Relaxed surfaces of ScRh (Pm-3m)

Miller indices refer to the conventional cell with roughly a = 3.2 Å. A slab's termination, or an adsorbate's site, needn't be the most stable one. Unless it was free, the lattice is the bulk crystal's, which may come from another functional.

A (110) slab (7 Rh and 7 Sc atoms), relaxed in r2SCAN:
14
Lattice="3.21 0 0 0 4.5396 0 0 0 28.5189" pbc="T T F"
Sc 0 0 7.397
Rh 1.605 2.27 7.618
Rh 1.605 0 9.705
Sc 0 2.27 9.7
Sc 0 0 11.974
Rh 1.605 2.27 12.005
Rh 1.605 0 14.259
Sc 0 2.27 14.259
Sc 0 0 16.545
Rh 1.605 2.27 16.514
Rh 1.605 0 18.814
Sc 0 2.27 18.819
Rh 1.605 2.27 20.901
Sc 0 0 21.122

A (211) slab (12 Rh and 12 Sc atoms), relaxed in r2SCAN:
24
Lattice="4.5396 0 0 0 5.5599 0 0 0 29.3153" pbc="T T F"
Sc 0 5.542 7.502
Rh 0 2.816 7.734
Sc 2.27 3.601 8.695
Rh 2.27 0.799 8.758
Sc 0 1.84 10.084
Rh 0 4.636 10.07
Sc 2.27 5.535 11.343
Rh 2.27 2.777 11.396
Rh 0 0.913 12.699
Sc 0 3.708 12.696
Sc 2.27 1.844 13.99
Rh 2.27 4.633 14.009
Sc 0 0.01 15.325
Rh 0 2.78 15.307
Rh 2.27 0.941 16.616
Sc 2.27 3.706 16.619
Rh 0 4.637 17.919
Sc 0 1.879 17.973
Sc 2.27 0.013 19.231
Rh 2.27 2.777 19.245
Rh 0 1.054 20.557
Sc 0 3.812 20.62
Rh 2.27 4.597 21.582
Sc 2.27 1.871 21.814

A (111) slab (16 Rh and 16 Sc atoms), relaxed in r2SCAN:
32
Lattice="4.5396 0 0 0 7.8629 0 0 0 29.7264" pbc="T T F"
Rh 0 -0.001 7.873
Sc 0 2.611 8.382
Sc 2.27 6.549 8.361
Rh 2.27 1.351 9.334
Rh 0 5.2 9.369
Sc 2.27 3.936 10.176
Sc 0 7.848 10.289
Rh 0 2.627 11.14
Rh 2.27 6.54 11.175
Sc 2.27 1.318 12.066
Sc 0 5.228 12.066
Rh 2.27 3.92 13.002
Rh 0 0.007 13.052
Sc 0 2.621 13.937
Sc 2.27 6.55 13.929
Rh 2.27 1.315 14.869
Rh 0 5.237 14.858
Sc 0 0.002 15.797
Sc 2.27 3.932 15.789
Rh 0 2.632 16.725
Rh 2.27 6.546 16.675
Sc 2.27 1.324 17.66
Sc 0 5.235 17.66
Rh 0 0.012 18.551
Rh 2.27 3.926 18.586
Sc 2.27 6.567 19.437
Sc 0 2.616 19.55
Rh 2.27 1.352 20.358
Rh 0 5.201 20.393
Sc 2.27 3.942 21.345
Sc 0 0.004 21.365
Rh 2.27 6.553 21.853

A (221) slab (30 Rh and 30 Sc atoms), relaxed in r2SCAN:
60
Lattice="7.1778 0 0 -2.8711 8.6134 0 0 0 30.9501" pbc="T T F"
Sc 4.295 8.606 7.604
Rh 0.796 2.404 8.237
Rh -0.758 7.167 8.237
Sc 2.978 0.972 8.451
Sc 1.416 5.266 8.519
Rh 2.252 7.895 9.104
Rh 3.512 3.591 9.227
Sc 5.762 2.039 9.544
Sc 4.371 6.124 9.517
Rh -0.649 4.574 10.134
Rh 0.728 0.236 10.176
Sc 1.465 2.855 10.686
Sc 0.027 7.211 10.658
Rh 3.615 1.19 11.209
Rh 2.154 5.518 11.18
Sc 4.312 3.834 11.731
Sc 2.897 8.141 11.682
Rh -0.715 2.15 12.27
Rh -2.15 6.465 12.257
Sc 1.446 0.475 12.81
Sc 0.007 4.794 12.776
Rh 2.164 3.115 13.362
Rh 0.727 7.419 13.353
Sc 4.318 1.428 13.863
Sc 2.872 5.754 13.855
Rh 5.03 4.072 14.41
Rh 3.593 8.373 14.411
Sc 0.003 2.399 14.937
Sc -1.435 6.693 14.939
Rh 2.153 0.718 15.475
Rh 0.718 5.024 15.475
Sc 2.871 3.356 16.011
Sc 1.433 7.65 16.013
Rh 5.02 1.676 16.539
Rh 3.583 5.977 16.54
Sc 7.166 0.008 17.087
Sc 5.742 4.295 17.095
Rh 0.708 2.63 17.597
Rh -0.729 6.934 17.588
Sc 2.86 0.96 18.14
Sc 1.428 5.255 18.174
Rh 3.586 3.584 18.693
Rh 2.151 7.899 18.68
Sc 4.301 6.215 19.22
Sc 5.717 1.908 19.268
Rh 0.692 0.245 19.741
Rh -0.718 4.531 19.77
Sc 1.409 2.838 20.292
Sc -0.03 7.194 20.264
Rh 3.579 1.2 20.774
Rh 2.084 5.475 20.816
Sc 4.243 3.925 21.433
Sc 2.851 8.01 21.406
Rh -2.077 6.458 21.723
Rh 6.361 2.154 21.846
Sc 0.019 4.783 22.431
Sc 1.329 0.464 22.499
Rh 2.193 2.882 22.713
Rh 0.639 7.645 22.713
Sc 4.318 1.443 23.346
